Computed properties of Po3P2 (R-3m)

Po3P2 was derived from Po3Bi2 (R-3m; itself a constructed crystal) by replacing Bi by P.

r2SCAN+D3(BJ): meta-GGA DFT (VASP), gave the structure
rev-vdW-DF2: plane-wave DFT (VASP), relaxed for itself
N12: plane-wave DFT (VASP), at the r2SCAN+D3(BJ) geometry

Computing times, on virtual CPUs of a shared Intel Xeon server
Method | k-points | One run
r2SCAN+D3(BJ) (VASP) | 10×10×10 | 4.6 min on 2 CPUs
rev-vdW-DF2 (VASP) | 10×10×10 | 3.7 min on 2 CPUs
N12 (VASP) | 10×10×10 | 3.5 min on 1 CPU
r2SCAN+D3(BJ) (VASP, second run) | 10×10×10 | 7 min on 1 CPU
HSE06+D3(BJ) (VASP) | 10×10×10 | 81 min on 16 CPUs
One run is the wall time to compute the 5-atom cell from scratch, at fixed geometry with those k-points, plus any analysis of its bands, orbitals and charges, which differs between methods. HSE06+D3(BJ) (VASP) takes its exact exchange from every second k-point along each axis.

The formation energy's elemental references include orthorhombic P. Spin-orbit coupling splits the 6p bands of Po by 2 eV or more, so the gaps, masses and densities of states of a method without it are rough. N12 is a nonseparable gradient functional of the Minnesota family, fitted to molecules and solids. The density of states is a broadened average over interpolated bands, and can be 20% or more from the value at the Fermi level itself.

data_Po3P2
_symmetry_space_group_name_H-M 'R-3m'
_symmetry_Int_Tables_number 166
_cell_length_a 4.073
_cell_length_b 4.073
_cell_length_c 28.622
_cell_angle_alpha 90
_cell_angle_beta 90
_cell_angle_gamma 120
loop_
_atom_site_label
_atom_site_fract_x
_atom_site_fract_y
_atom_site_fract_z
P1 0 0 0.3961
Po1 0 0 0
Po2 0 0 0.2144

In r2SCAN+D3(BJ) it is unstable against its elements.

Method | Formation energy (eV/atom) | Volume per atom (Å³) | Density of states at E_F (states/eV per atom)
r2SCAN+D3(BJ) | 0.269 | 27.41 | 0.11
rev-vdW-DF2 | 0.219 | 27.81 | 0.16
N12 | n/a | n/a | 0.20

It has no band gap in r2SCAN+D3(BJ), and the states at the Fermi level are mainly Po p and P p.